Relaxed structures from a DFT study of these cases:
- atomic C on the Si-terminated CoSi2(111) surface; 2.0 C atoms/nm²
- subsurface interstitial C under the Si-terminated CoSi2(111) surface; 2.0 C atoms/nm²
- inward diffusion of C at the Si-terminated CoSi2(111) surface; 2.0 C atoms/nm²
- outward diffusion of C at the Si-terminated CoSi2(111) surface; 2.0 C atoms/nm²
- the transition state for diffusion of C into the Si-terminated CoSi2(111) surface; 2.0 C atoms/nm²

They can include metastable forms, forms that only their symmetry keeps from distorting, and reference structures, such as a clean host or a free molecule. Many lattices were held, and may come from another functional. Learned potentials proposed many of the starting structures, and made any amorphous part.

A slab (1 C, 16 Co and 32 Si atoms), relaxed in rev-vdW-DF2 with the first 12 atoms held:
49
Lattice="7.5604 0 0 -3.7802 6.5475 0 0 0 24.3" pbc="T T F"
Si 0 2.183 5.5
Si 3.78 2.183 5.5
Si -1.89 5.456 5.5
Si 1.89 5.456 5.5
Co 1.89 1.091 6.272
Co 5.67 1.091 6.272
Co 0 4.365 6.272
Co 3.78 4.365 6.272
Si 0 0 7.043
Si 3.78 0 7.043
Si -1.89 3.274 7.043
Si 1.89 3.274 7.043
Si 1.892 1.093 8.563
Si 5.668 1.093 8.563
Si 0 4.368 8.557
Si 3.78 4.368 8.561
Co 0 0.009 9.368
Co -1.889 3.274 9.364
Co 1.889 3.274 9.363
Co 0 6.545 9.372
Si 0 2.19 10.144
Si 3.78 2.181 10.129
Si -1.892 5.456 10.133
Si 1.892 5.456 10.133
Si 0 0.029 11.675
Si 1.897 3.281 11.669
Si 5.662 3.281 11.669
Si 0 6.538 11.687
Co 3.78 2.192 12.443
Co 0 2.21 12.461
Co -1.928 5.456 12.452
Co 1.927 5.456 12.453
Si 1.884 1.093 13.218
Si 5.675 1.093 13.218
Si -0.001 4.393 13.177
Si 3.779 4.351 13.291
Si 3.779 2.165 14.714
Si -0.001 2.198 14.762
Si -1.937 5.443 14.764
Si 1.935 5.443 14.765
Co 1.869 1.099 15.523
Co 5.689 1.099 15.523
Co -0.001 4.524 15.479
Co 3.779 4.295 15.687
Si 3.779 0.112 16.14
Si 3.779 6.542 16.199
Si -1.82 3.207 16.473
Si 1.817 3.206 16.474
C -0.001 3.439 16.919

A slab (1 C, 16 Co and 32 Si atoms), relaxed in rev-vdW-DF2 with the first 12 atoms held:
49
Lattice="7.5604 0 0 -3.7802 6.5475 0 0 0 24.3" pbc="T T F"
Si 0 2.183 5.5
Si 3.78 2.183 5.5
Si -1.89 5.456 5.5
Si 1.89 5.456 5.5
Co 1.89 1.091 6.272
Co 5.67 1.091 6.272
Co 0 4.365 6.272
Co 3.78 4.365 6.272
Si 0 0 7.043
Si 3.78 0 7.043
Si -1.89 3.274 7.043
Si 1.89 3.274 7.043
Si 1.892 1.091 8.559
Si 5.673 1.09 8.561
Si 0 4.367 8.559
Si 3.785 4.364 8.566
Co 0.003 0 9.37
Co 3.778 0.001 9.353
Co -1.885 3.272 9.366
Co 1.891 3.273 9.367
Si 3.786 2.179 10.139
Si 1.887 5.463 10.134
Si 0.002 2.181 10.156
Si -1.885 5.455 10.151
Si 0.017 0.003 11.681
Si 3.785 0.009 11.656
Si -1.868 3.267 11.674
Si 1.897 3.287 11.675
Co 3.783 2.188 12.449
Co 1.883 5.473 12.448
Co 0.029 2.179 12.481
Co -1.873 5.444 12.473
Si 1.916 1.084 13.232
Si 5.679 1.106 13.234
Si 0.02 4.355 13.23
Si 3.752 4.374 13.204
Si 3.843 2.245 14.721
Si -1.935 5.444 14.723
Si 1.902 5.537 14.744
Si 0.123 2.193 14.788
Co 5.775 1.199 15.544
Co 3.767 4.415 15.544
Co 2.037 1.03 15.598
Co 0.033 4.395 15.577
C -0.568 6.068 15.946
Si 0.029 0.037 16.189
Si -1.906 3.339 16.2
Si 1.926 3.254 16.178
Si 3.976 0.848 16.94

A slab (1 C, 16 Co and 32 Si atoms), relaxed in rev-vdW-DF2 with the first 12 atoms held:
49
Lattice="7.5604 0 0 -3.7802 6.5475 0 0 0 24.3" pbc="T T F"
Si 0 2.183 5.5
Si 3.78 2.183 5.5
Si -1.89 5.456 5.5
Si 1.89 5.456 5.5
Co 1.89 1.091 6.272
Co 5.67 1.091 6.272
Co 0 4.365 6.272
Co 3.78 4.365 6.272
Si 0 0 7.043
Si 3.78 0 7.043
Si -1.89 3.274 7.043
Si 1.89 3.274 7.043
Si 1.888 1.093 8.564
Si 5.67 1.088 8.565
Si 0.002 4.366 8.565
Si 3.779 4.366 8.56
Co -1.891 3.274 9.348
Co 3.778 0.001 9.371
Co 1.893 3.276 9.369
Co 3.779 6.544 9.369
Si -0.007 2.186 10.144
Si 3.788 2.191 10.149
Si -1.893 5.445 10.149
Si 1.89 5.456 10.175
Si -1.881 3.268 11.67
Si 1.902 3.319 11.664
Si 0.024 6.533 11.664
Si 3.746 6.514 11.664
Co -0.013 2.19 12.45
Co 3.792 2.203 12.47
Co -1.902 5.436 12.47
Co 1.856 5.476 12.525
Si 2.005 1.024 13.129
Si 3.744 4.386 13.264
Si 5.627 1.106 13.359
Si -0.035 4.395 13.359
C 0.614 1.828 14.091
Si 3.689 2.259 14.8
Si -2.002 5.497 14.8
Si 1.728 5.549 14.84
Co 1.701 1.2 15.497
Si -0.277 2.342 15.583
Co 3.626 4.454 15.578
Co 5.447 1.157 15.749
Co -0.169 4.525 15.749
Si 7.377 0.003 16.346
Si 3.52 0.149 16.343
Si 1.795 3.43 16.346
Si 5.38 3.441 16.453

A slab (1 C, 16 Co and 32 Si atoms), relaxed in rev-vdW-DF2 with the first 12 atoms held:
49
Lattice="7.5604 0 0 -3.7802 6.5475 0 0 0 24.3" pbc="T T F"
Si 0 2.183 5.5
Si 3.78 2.183 5.5
Si -1.89 5.456 5.5
Si 1.89 5.456 5.5
Co 1.89 1.091 6.272
Co 5.67 1.091 6.272
Co 0 4.365 6.272
Co 3.78 4.365 6.272
Si 0 0 7.043
Si 3.78 0 7.043
Si -1.89 3.274 7.043
Si 1.89 3.274 7.043
Si 1.889 1.091 8.558
Si 5.673 1.093 8.563
Si 0 4.366 8.557
Si 3.783 4.368 8.563
Co 0.004 0.003 9.383
Co 3.777 0.005 9.355
Co -1.887 3.277 9.367
Co 1.892 3.27 9.355
Si 3.78 2.183 10.148
Si 1.885 5.454 10.147
Si 0.006 2.187 10.169
Si -1.885 5.461 10.169
Si 0.008 0.005 11.694
Si 3.773 0.005 11.66
Si -1.89 3.275 11.664
Si 1.891 3.267 11.66
Co -0.001 2.209 12.508
Co 3.776 2.181 12.471
Co -1.868 5.444 12.508
Co 1.873 5.447 12.463
Si 1.88 1.087 13.249
Si 5.671 1.132 13.244
Si 3.815 4.347 13.244
Si 0.003 4.367 13.26
Si 2.085 5.569 14.605
Si 3.777 2.18 14.75
Si -0.029 2.235 14.818
Si -1.859 5.406 14.818
C -0.289 4.199 15.402
Co 1.817 1.048 15.585
Co 5.662 1.079 15.618
Co 3.766 4.364 15.617
Si 5.657 3.266 16.279
Si 3.734 6.521 16.267
Si 3.675 0.269 16.423
Si 2.073 3.048 16.425
Co 1.199 5.056 16.45

A slab (1 C, 16 Co and 32 Si atoms), relaxed in rev-vdW-DF2 with the first 12 atoms held:
49
Lattice="7.5604 0 0 -3.7802 6.5475 0 0 0 24.3" pbc="T T F"
Si 0 2.183 5.5
Si 3.78 2.183 5.5
Si -1.89 5.456 5.5
Si 1.89 5.456 5.5
Co 1.89 1.091 6.272
Co 5.67 1.091 6.272
Co 0 4.365 6.272
Co 3.78 4.365 6.272
Si 0 0 7.043
Si 3.78 0 7.043
Si -1.89 3.274 7.043
Si 1.89 3.274 7.043
Si 1.895 1.099 8.555
Si 5.659 1.087 8.558
Si -0.005 4.364 8.57
Si 3.781 4.358 8.554
Co -0.001 0.001 9.335
Co 3.772 0.017 9.384
Co 1.902 3.272 9.374
Co 5.647 3.254 9.384
Si -0.001 2.182 10.124
Si -1.892 5.45 10.098
Si 1.885 5.463 10.134
Si 3.771 2.178 10.236
Si -3.764 6.538 11.616
Si 3.798 0.021 11.69
Si 5.66 3.221 11.693
Si 1.874 3.299 11.66
Co 0.01 2.164 12.434
Co -1.879 5.394 12.402
Co 1.907 5.496 12.448
Co 3.727 2.193 12.64
Si 1.832 0.999 13.119
Si 0.048 4.343 13.207
Si 3.762 4.427 13.195
Si 5.758 1.071 13.255
C 2.99 2.879 14.414
Si -1.724 5.449 14.716
Si 0.129 2.17 14.756
Si 2.015 5.49 14.776
Si 4.341 1.921 15.048
Co 2.158 1.143 15.378
Co 3.994 4.303 15.496
Co 0.108 4.384 15.512
Co 6.048 0.971 15.784
Si 1.984 3.318 16.109
Si -3.401 6.471 16.239
Si 0.159 6.463 16.341
Si -1.642 3.28 16.359

A slab (1 C, 16 Co and 32 Si atoms), relaxed in rev-vdW-DF2 with the first 12 atoms held:
49
Lattice="7.5604 0 0 -3.7802 6.5475 0 0 0 24.3" pbc="T T F"
Si 0 2.183 5.5
Si 3.78 2.183 5.5
Si -1.89 5.456 5.5
Si 1.89 5.456 5.5
Co 1.89 1.091 6.272
Co 5.67 1.091 6.272
Co 0 4.365 6.272
Co 3.78 4.365 6.272
Si 0 0 7.043
Si 3.78 0 7.043
Si -1.89 3.274 7.043
Si 1.89 3.274 7.043
Si 1.892 1.091 8.559
Si 5.666 1.101 8.559
Si 0.007 4.367 8.567
Si 3.776 4.354 8.56
Co 3.775 6.544 9.339
Co 3.784 0.022 9.373
Co 1.904 3.255 9.389
Co 5.668 3.276 9.369
Si -0.001 2.18 10.137
Si -1.886 5.467 10.116
Si 1.883 5.452 10.11
Si 3.791 2.183 10.222
Si 7.525 0.017 11.617
Si -1.859 3.292 11.649
Si 3.772 0.036 11.683
Si 1.882 3.217 11.699
Co 1.853 5.407 12.417
Co -1.902 5.509 12.428
Co -0.025 2.139 12.47
Co 3.839 2.186 12.591
Si 3.765 4.506 13.125
Si -0.058 4.327 13.186
Si 5.695 0.981 13.265
Si 1.843 1.078 13.276
C 4.37 3.142 14.248
Si 1.759 5.322 14.725
Si -0.092 2.012 14.789
Si -1.936 5.439 14.765
Si 3.564 1.726 15.035
Co -0.103 4.238 15.473
Co 5.576 0.843 15.619
Co 3.56 4.255 15.591
Co 1.693 0.934 15.707
Si 5.551 3.119 15.887
Si 1.714 3.154 16.321
Si -0.082 6.285 16.435
Si 3.654 6.335 16.366

A slab (1 C, 16 Co and 32 Si atoms), relaxed in rev-vdW-DF2 with the first 12 atoms held:
49
Lattice="7.5604 0 0 -3.7802 6.5475 0 0 0 24.3" pbc="T T F"
Si 0 2.183 5.5
Si 3.78 2.183 5.5
Si -1.89 5.456 5.5
Si 1.89 5.456 5.5
Co 1.89 1.091 6.272
Co 5.67 1.091 6.272
Co 0 4.365 6.272
Co 3.78 4.365 6.272
Si 0 0 7.043
Si 3.78 0 7.043
Si -1.89 3.274 7.043
Si 1.89 3.274 7.043
Si 1.888 1.094 8.562
Si 5.671 1.091 8.556
Si 0.001 4.365 8.557
Si 3.777 4.365 8.562
Co 7.558 0.001 9.366
Co -1.888 3.277 9.355
Co 1.885 3.277 9.382
Co -0.002 6.543 9.356
Si 3.783 2.18 10.148
Si -1.889 5.455 10.149
Si -0.004 2.184 10.169
Si 1.886 5.459 10.169
Si 7.559 0 11.662
Si -1.883 3.278 11.658
Si 1.883 3.278 11.692
Si 0 6.54 11.659
Co -0.021 2.169 12.506
Co 3.798 2.172 12.462
Co -1.887 5.454 12.469
Co 1.891 5.481 12.507
Si 1.856 1.071 13.242
Si 0.008 4.36 13.247
Si 3.78 4.404 13.242
Si 5.669 1.091 13.262
Si 3.585 2.295 14.602
Si -1.884 5.452 14.747
Si -0.027 2.132 14.815
Si 1.919 5.504 14.816
C 5.958 0.925 15.396
Co 1.905 1.089 15.615
Co 0.075 4.321 15.584
Co 3.789 4.353 15.615
Si 1.937 3.246 16.272
Si -3.77 6.541 16.272
Co 4.468 1.785 16.449
Si -1.785 3.543 16.422
Si -0.182 6.32 16.422

A slab (1 C, 16 Co and 32 Si atoms), relaxed in rev-vdW-DF2 with the first 12 atoms held:
49
Lattice="7.5604 0 0 -3.7802 6.5475 0 0 0 24.3" pbc="T T F"
Si 0 2.183 5.5
Si 3.78 2.183 5.5
Si -1.89 5.456 5.5
Si 1.89 5.456 5.5
Co 1.89 1.091 6.272
Co 5.67 1.091 6.272
Co 0 4.365 6.272
Co 3.78 4.365 6.272
Si 0 0 7.043
Si 3.78 0 7.043
Si -1.89 3.274 7.043
Si 1.89 3.274 7.043
Si 1.897 1.139 8.548
Si 0.059 4.331 8.525
Si 3.742 4.335 8.548
Si 5.694 1.078 8.554
Co 3.794 0.027 9.357
Co 7.55 0.006 9.405
Co 5.654 3.248 9.357
Co 1.868 3.286 9.467
Si -1.714 5.354 9.932
Si 3.759 2.194 10.148
Si -0.068 2.251 10.234
Si 1.797 5.481 10.234
C -2.978 6.084 10.965
Si 3.607 0.13 11.705
Si 5.471 3.359 11.705
Si 1.641 3.418 11.785
Si 7.118 0.256 12.025
Co 3.533 2.325 12.467
Co -2.144 5.603 12.516
Co -0.253 2.365 12.586
Co 1.606 5.584 12.586
Si 1.658 1.277 13.38
Si 5.34 1.282 13.415
Si -0.29 4.533 13.392
Si 3.503 4.473 13.38
Si -0.268 2.348 14.905
Si 3.505 2.342 14.878
Si -2.154 5.609 14.861
Si 1.613 5.606 14.905
Co 1.626 1.246 15.661
Co 5.396 1.25 15.673
Co -0.277 4.525 15.699
Co 3.514 4.517 15.661
Si 3.504 0.162 16.377
Si 7.288 0.158 16.363
Si 1.619 3.431 16.373
Si 5.393 3.432 16.377

A slab (1 C, 16 Co and 32 Si atoms), relaxed in rev-vdW-DF2 with the first 12 atoms held:
49
Lattice="7.5604 0 0 -3.7802 6.5475 0 0 0 24.3" pbc="T T F"
Si 0 2.183 5.5
Si 3.78 2.183 5.5
Si -1.89 5.456 5.5
Si 1.89 5.456 5.5
Co 1.89 1.091 6.272
Co 5.67 1.091 6.272
Co 0 4.365 6.272
Co 3.78 4.365 6.272
Si 0 0 7.043
Si 3.78 0 7.043
Si -1.89 3.274 7.043
Si 1.89 3.274 7.043
Si 1.909 1.076 8.557
Si 5.651 1.076 8.557
Si 0 4.342 8.562
Si 3.78 4.355 8.551
Co 0 0.01 9.327
Co 1.92 3.259 9.394
Co 5.64 3.259 9.394
Co 0 6.509 9.408
Si 0 2.244 10.125
Si -1.892 5.433 10.136
Si 1.893 5.433 10.137
Si 3.78 2.13 10.207
Si 0 0.179 11.501
Si 1.902 3.107 11.705
Si 5.657 3.107 11.706
Si 0.001 6.336 11.749
Co 3.78 1.94 12.53
Co -0.001 2.12 12.517
Co -1.948 5.301 12.544
Co 1.95 5.3 12.545
C 3.782 5.298 12.568
Si 0 4.261 13.336
Si 1.878 0.962 13.356
Si 5.681 0.962 13.356
Si 3.777 3.853 13.608
Si -0.001 1.952 14.85
Si 3.779 1.819 14.965
Si -1.891 5.186 14.952
Si 1.888 5.186 14.952
Co 1.858 0.817 15.655
Co 5.7 0.817 15.654
Co -0.001 4.11 15.654
Co 3.779 4.042 15.782
Si 1.854 2.986 16.396
Si 5.703 2.986 16.396
Si -0.001 6.282 16.388
Si 3.779 6.27 16.381

A slab (1 C, 16 Co and 32 Si atoms), relaxed in rev-vdW-DF2 with the first 12 atoms held:
49
Lattice="7.5604 0 0 -3.7802 6.5475 0 0 0 24.3" pbc="T T F"
Si 0 2.183 5.5
Si 3.78 2.183 5.5
Si -1.89 5.456 5.5
Si 1.89 5.456 5.5
Co 1.89 1.091 6.272
Co 5.67 1.091 6.272
Co 0 4.365 6.272
Co 3.78 4.365 6.272
Si 0 0 7.043
Si 3.78 0 7.043
Si -1.89 3.274 7.043
Si 1.89 3.274 7.043
Si 0.032 4.357 8.532
Si 3.801 4.379 8.521
Si 1.904 1.089 8.562
Si 5.648 1.111 8.575
Co -1.845 3.305 9.347
Co 1.942 3.253 9.349
Co 7.497 0.017 9.375
Co -0.029 6.524 9.514
Si -1.988 5.458 10
Si 0.04 2.22 10.111
Si 3.85 2.298 10.098
Si 1.9 5.379 10.066
C 0.392 5.536 11.363
Si 0.242 0.19 11.666
Si 2.093 3.42 11.668
Si -1.664 3.455 11.651
Si 3.987 0.678 11.85
Co -1.502 5.701 12.255
Co 0.222 2.319 12.44
Co 2.104 5.721 12.401
Co 4.013 2.622 12.567
Si 0.252 4.468 13.17
Si 4.061 4.756 13.227
Si 2.099 1.336 13.277
Si 5.912 1.372 13.317
Si -1.601 5.733 14.704
Si 2.14 5.739 14.747
Si 0.245 2.424 14.801
Si 4.028 2.499 14.847
Co 0.26 4.63 15.447
Co 2.145 1.355 15.542
Co 4.056 4.697 15.513
Co 5.91 1.366 15.584
Si 4.03 0.252 16.214
Si -1.626 3.566 16.215
Si 2.148 3.567 16.205
Si 0.249 0.291 16.255

A slab (1 C, 16 Co and 32 Si atoms), relaxed in rev-vdW-DF2 with the first 12 atoms held:
49
Lattice="7.5604 0 0 -3.7802 6.5475 0 0 0 24.3" pbc="T T F"
Si 0 2.183 5.5
Si 3.78 2.183 5.5
Si -1.89 5.456 5.5
Si 1.89 5.456 5.5
Co 1.89 1.091 6.272
Co 5.67 1.091 6.272
Co 0 4.365 6.272
Co 3.78 4.365 6.272
Si 0 0 7.043
Si 3.78 0 7.043
Si -1.89 3.274 7.043
Si 1.89 3.274 7.043
Si 1.89 1.1 8.559
Si 5.697 1.076 8.558
Si -0.01 4.371 8.555
Si 3.773 4.361 8.559
Co 3.792 0.014 9.364
Co 1.859 3.292 9.406
Co 5.664 3.256 9.365
Co -3.755 6.533 9.374
Si 3.737 2.207 10.085
Si -1.857 5.437 10.134
Si 0.006 2.165 10.157
Si 1.909 5.46 10.157
Si 3.84 0.051 11.638
Si 5.657 3.196 11.638
Si 1.841 3.302 11.749
Si -3.598 6.442 11.656
C 5.354 1.274 12.357
Co -0.069 2.049 12.513
Co 3.688 2.236 12.508
Co -1.739 5.369 12.486
Co 1.97 5.583 12.512
Si 1.923 1.035 13.292
Si 0.095 4.31 13.338
Si 3.845 4.365 13.292
Si 6.1 0.844 13.9
Si -1.747 5.374 14.823
Si 3.918 2.103 14.925
Si 0.2 2.153 14.965
Si 2.016 5.298 14.965
Co 2.039 0.997 15.607
Co 3.937 4.283 15.607
Co 0.14 4.284 15.663
Co 5.807 1.012 15.972
Si -1.754 3.247 16.402
Si 2.064 3.174 16.392
Si -3.578 6.431 16.413
Si 0.091 6.443 16.402

A slab (1 C, 16 Co and 32 Si atoms), relaxed in rev-vdW-DF2 with the first 12 atoms held:
49
Lattice="7.5604 0 0 -3.7802 6.5475 0 0 0 24.3" pbc="T T F"
Si 0 2.183 5.5
Si 3.78 2.183 5.5
Si -1.89 5.456 5.5
Si 1.89 5.456 5.5
Co 1.89 1.091 6.272
Co 5.67 1.091 6.272
Co 0 4.365 6.272
Co 3.78 4.365 6.272
Si 0 0 7.043
Si 3.78 0 7.043
Si -1.89 3.274 7.043
Si 1.89 3.274 7.043
Si 1.89 1.083 8.538
Si 0.008 4.376 8.547
Si 3.772 4.376 8.547
Si 5.67 1.101 8.565
Co -1.89 3.328 9.381
Co 1.89 3.262 9.381
Co -3.757 6.543 9.402
Co -0.023 6.543 9.402
Si 0.012 2.168 10.148
Si 3.768 2.168 10.148
Si 1.89 5.456 10.112
Si -1.89 5.479 10.209
Si 5.671 3.052 11.531
Si 0.036 0.017 11.69
Si 3.745 0.017 11.69
Si 1.89 3.219 11.656
C -1.89 5.838 12.321
Co 1.89 5.501 12.421
Co -0.031 2.172 12.544
Co 3.812 2.172 12.544
Si 1.89 1.076 13.305
Si 0.284 4.304 13.297
Si 3.496 4.304 13.297
Si 5.671 1.05 13.36
Co -1.89 4.093 13.475
Si -0.013 2.077 14.864
Si 3.794 2.077 14.864
Si 1.89 5.426 14.873
Si -1.89 5.473 15.239
Co -0.017 4.285 15.528
Co 3.797 4.285 15.528
Co 1.89 1.054 15.609
Co 5.671 0.988 15.691
Si 1.89 3.245 16.235
Si 5.671 3.166 16.294
Si 0.025 6.501 16.352
Si 3.756 6.501 16.352

A slab (1 C, 16 Co and 32 Si atoms), relaxed in rev-vdW-DF2 with the first 12 atoms held:
49
Lattice="7.5604 0 0 -3.7802 6.5475 0 0 0 24.3" pbc="T T F"
Si 0 2.183 5.5
Si 3.78 2.183 5.5
Si -1.89 5.456 5.5
Si 1.89 5.456 5.5
Co 1.89 1.091 6.272
Co 5.67 1.091 6.272
Co 0 4.365 6.272
Co 3.78 4.365 6.272
Si 0 0 7.043
Si 3.78 0 7.043
Si -1.89 3.274 7.043
Si 1.89 3.274 7.043
Si 1.89 1.095 8.557
Si 5.67 1.095 8.561
Si 0.002 4.368 8.563
Si 3.778 4.368 8.563
Co 0.001 0.001 9.364
Co 3.779 0 9.364
Co -1.89 3.283 9.368
Co 1.89 3.271 9.372
Si -0.002 2.182 10.133
Si 3.781 2.182 10.132
Si -1.89 5.464 10.144
Si 1.89 5.455 10.13
Si 3.788 0.007 11.669
Si 7.552 0.007 11.669
Si -1.89 3.305 11.675
Si 1.889 3.265 11.686
Co 1.889 5.464 12.445
Co -0.038 2.182 12.453
Co 3.818 2.182 12.451
Co -1.891 5.484 12.462
Si 1.89 1.119 13.174
Si -0.007 4.366 13.218
Si 3.786 4.366 13.217
Si 5.67 1.076 13.289
Si 1.889 5.438 14.715
Si -0.05 2.17 14.765
Si 3.826 2.169 14.763
Si -1.891 5.472 14.761
Co 1.889 1.254 15.476
Co -0.023 4.371 15.525
Co 3.799 4.371 15.523
Co 5.667 1.019 15.684
Si 1.889 3.388 16.145
Si 5.668 3.265 16.2
Si -3.715 6.48 16.468
Si -0.074 6.48 16.469
C 1.885 0.161 16.909

A slab (1 C, 16 Co and 32 Si atoms), relaxed in rev-vdW-DF2 with the first 12 atoms held:
49
Lattice="7.5604 0 0 -3.7802 6.5475 0 0 0 24.3" pbc="T T F"
Si 0 2.183 5.5
Si 3.78 2.183 5.5
Si -1.89 5.456 5.5
Si 1.89 5.456 5.5
Co 1.89 1.091 6.272
Co 5.67 1.091 6.272
Co 0 4.365 6.272
Co 3.78 4.365 6.272
Si 0 0 7.043
Si 3.78 0 7.043
Si -1.89 3.274 7.043
Si 1.89 3.274 7.043
Si 0.029 4.388 8.522
Si 3.799 4.351 8.531
Si 1.846 1.11 8.575
Si 5.695 1.079 8.562
Co 3.74 0.056 9.34
Co -1.843 3.258 9.354
Co 1.894 3.317 9.392
Co 3.759 6.488 9.479
Si 3.787 2.252 10.106
Si -1.795 5.394 10.057
Si 0.03 2.237 10.16
Si 1.776 5.489 10.155
C -3.072 5.641 11.392
Si 3.761 0.228 11.599
Si 7.08 0.395 11.698
Si -1.852 3.295 11.66
Si 1.827 3.397 11.708
Co 3.763 2.327 12.454
Co 1.661 5.629 12.538
Co -0.014 2.329 12.588
Co -1.577 5.566 12.602
Si 3.747 4.56 12.885
Si 1.901 1.238 13.328
Si 5.58 1.262 13.417
Si 0.057 4.391 13.548
Si 3.78 2.32 14.805
Si 1.864 5.62 14.847
Si 0.025 2.308 14.915
Si -1.752 5.623 14.87
Co 3.842 4.56 15.236
Co 1.941 1.244 15.65
Co 5.667 1.244 15.681
Co 0.057 4.482 15.841
Si 0.028 0.104 16.222
Si -1.941 3.463 16.262
Si 2.034 3.461 16.253
Si 3.804 0.153 16.419

A slab (1 C, 16 Co and 32 Si atoms), relaxed in rev-vdW-DF2 with the first 12 atoms held:
49
Lattice="7.5604 0 0 -3.7802 6.5475 0 0 0 24.3" pbc="T T F"
Si 0 2.183 5.5
Si 3.78 2.183 5.5
Si -1.89 5.456 5.5
Si 1.89 5.456 5.5
Co 1.89 1.091 6.272
Co 5.67 1.091 6.272
Co 0 4.365 6.272
Co 3.78 4.365 6.272
Si 0 0 7.043
Si 3.78 0 7.043
Si -1.89 3.274 7.043
Si 1.89 3.274 7.043
Si 1.895 1.09 8.558
Si 5.674 1.093 8.558
Si 0 4.375 8.564
Si 3.774 4.362 8.561
Co 3.789 0.009 9.37
Co -1.891 3.277 9.367
Co 1.881 3.269 9.375
Co -3.776 6.542 9.353
Si -0.009 2.173 10.144
Si -1.884 5.463 10.147
Si 3.779 2.188 10.162
Si 1.894 5.457 10.151
Si 3.804 0.036 11.674
Si 1.857 3.257 11.68
Si 5.656 3.294 11.674
Si 3.787 6.533 11.652
Co -0.066 2.137 12.47
Co 3.767 2.236 12.495
Co -1.864 5.485 12.46
Co 1.914 5.453 12.471
Si 1.879 1.116 13.217
Si 0.044 4.33 13.173
Si 5.594 1.072 13.29
Si 3.804 4.409 13.293
Si -0.125 2.102 14.739
Si -1.753 5.353 14.663
Si 3.719 2.291 14.801
Si 1.924 5.425 14.774
Co 1.812 1.237 15.532
Co 0.077 4.242 15.488
Co 5.403 1.017 15.667
Co 3.958 4.537 15.707
Si -1.839 3.201 16.217
Si 2.026 3.397 16.233
Si 7.27 0.159 16.436
C -2.319 6.087 16.399
Si -0.344 6.255 16.501

A slab (1 C, 16 Co and 32 Si atoms), relaxed in rev-vdW-DF2 with the first 12 atoms held:
49
Lattice="7.5604 0 0 -3.7802 6.5475 0 0 0 24.3" pbc="T T F"
Si 0 2.183 5.5
Si 3.78 2.183 5.5
Si -1.89 5.456 5.5
Si 1.89 5.456 5.5
Co 1.89 1.091 6.272
Co 5.67 1.091 6.272
Co 0 4.365 6.272
Co 3.78 4.365 6.272
Si 0 0 7.043
Si 3.78 0 7.043
Si -1.89 3.274 7.043
Si 1.89 3.274 7.043
Si 1.89 1.092 8.559
Si 5.669 1.09 8.561
Si -0.004 4.364 8.566
Si 3.78 4.367 8.559
Co 0.003 0.001 9.354
Co 3.778 0 9.37
Co 1.89 3.274 9.367
Co 5.666 3.272 9.366
Si -0.006 2.179 10.139
Si -1.893 5.456 10.149
Si 1.894 5.463 10.135
Si 3.779 2.182 10.155
Si 0 0.01 11.656
Si 3.768 0.004 11.68
Si 1.885 3.289 11.676
Si 5.65 3.268 11.673
Co -0.001 2.189 12.449
Co 3.752 2.181 12.482
Co -1.902 5.444 12.471
Co 1.903 5.477 12.451
Si 1.867 1.084 13.229
Si 5.663 1.109 13.235
Si 0.035 4.375 13.204
Si 3.765 4.358 13.231
Si -0.061 2.242 14.72
Si -1.832 5.441 14.719
Si 1.885 5.541 14.748
Si 3.655 2.193 14.787
Co 5.561 1.202 15.544
Co 0.022 4.414 15.544
Co 1.745 1.027 15.599
Co 3.753 4.395 15.579
C -3.19 6.059 15.945
Si 3.754 0.035 16.19
Si -1.864 3.341 16.202
Si 1.86 3.254 16.175
Si -0.204 0.834 16.921

A slab (1 C, 16 Co and 32 Si atoms), relaxed in rev-vdW-DF2 with the first 12 atoms held:
49
Lattice="7.5604 0 0 -3.7802 6.5475 0 0 0 24.3" pbc="T T F"
Si 0 2.183 5.5
Si 3.78 2.183 5.5
Si -1.89 5.456 5.5
Si 1.89 5.456 5.5
Co 1.89 1.091 6.272
Co 5.67 1.091 6.272
Co 0 4.365 6.272
Co 3.78 4.365 6.272
Si 0 0 7.043
Si 3.78 0 7.043
Si -1.89 3.274 7.043
Si 1.89 3.274 7.043
Si 1.89 1.098 8.561
Si 5.67 1.087 8.558
Si -0.009 4.36 8.564
Si 3.784 4.361 8.558
Co 1.889 3.284 9.375
Co 5.666 3.261 9.371
Co -3.773 6.546 9.352
Co -0.004 6.546 9.368
Si -1.893 5.447 10.148
Si 1.894 5.469 10.144
Si 0.001 2.179 10.15
Si 3.775 2.18 10.164
Si 0.016 0.001 11.652
Si 3.754 0.002 11.674
Si 5.65 3.235 11.674
Si 1.888 3.31 11.679
Co 0.015 2.162 12.471
Co 3.726 2.167 12.498
Co -1.903 5.418 12.461
Co 1.896 5.537 12.47
Si 0.053 4.343 13.173
Si 3.751 4.362 13.218
Si 1.862 1.048 13.292
Si 5.649 1.169 13.289
Si -1.725 5.392 14.662
Si 1.894 5.611 14.738
Si 0.043 2.167 14.774
Si 3.652 2.178 14.805
Co 0.148 4.359 15.489
Co 3.603 4.357 15.536
Co 1.827 0.846 15.711
Co 5.6 1.359 15.665
Si 1.846 3.085 16.242
Si 0.087 6.539 16.223
Si 7.276 0.171 16.44
C -2.657 5.504 16.388
Si -1.812 3.71 16.493
